Relaxed crystal structures

Ca2Ru2Si (Immm), relaxed in r2SCAN:
{"group": "Immm", "cell": {"a": 3.771, "b": 5.541, "c": 9.498}, "sites": [["Si", "2a", 0, 0, 0], ["Ru", "4h", 0, 0.2371, 0.5], ["Ca", "4j", 0.5, 0, 0.2957]]}

Y2MgRu2 (I4/mmm), relaxed in r2SCAN:
{"group": "I4/mmm", "cell": {"a": 3.364, "c": 18.594}, "sites": [["Mg", "2a", 0, 0, 0], ["Ru", "4e", 0, 0, 0.4192], ["Y", "4e", 0, 0, 0.1636]]}

Y2MgRu2 (Immm), relaxed in r2SCAN:
{"group": "Immm", "cell": {"a": 4.411, "b": 5.723, "c": 8.356}, "sites": [["Mg", "2a", 0, 0, 0], ["Ru", "4h", 0, 0.2143, 0.5], ["Y", "4j", 0.5, 0, 0.2943]]}

SrRu2Sn2 (I4/mmm), relaxed in PBEsol:
{"group": "I4/mmm", "cell": {"a": 4.549, "c": 10.814}, "sites": [["Sr", "2a", 0, 0, 0], ["Ru", "4d", 0, 0.5, 0.25], ["Sn", "4e", 0, 0, 0.3627]]}

Mg2Ru2Al (I4/mmm), relaxed in PBEsol:
{"group": "I4/mmm", "cell": {"a": 3.072, "c": 16.505}, "sites": [["Al", "2a", 0, 0, 0], ["Ru", "4e", 0, 0, 0.4162], ["Mg", "4e", 0, 0, 0.1811]]}

YRu2As2 (I4/mmm), relaxed in PBEsol:
{"group": "I4/mmm", "cell": {"a": 4.134, "c": 10.017}, "sites": [["Y", "2a", 0, 0, 0], ["Ru", "4d", 0, 0.5, 0.25], ["As", "4e", 0, 0, 0.373]]}

Mg2TiRu2 (I4/mmm), relaxed in PBEsol:
{"group": "I4/mmm", "cell": {"a": 3.07, "c": 16.775}, "sites": [["Ti", "2a", 0, 0, 0], ["Ru", "4e", 0, 0, 0.4137], ["Mg", "4e", 0, 0, 0.1836]]}

BaRu2Sb2 (I4/mmm), relaxed in PBEsol:
{"group": "I4/mmm", "cell": {"a": 4.453, "c": 11.821}, "sites": [["Ba", "2a", 0, 0, 0], ["Ru", "4d", 0, 0.5, 0.25], ["Sb", "4e", 0, 0, 0.3592]]}
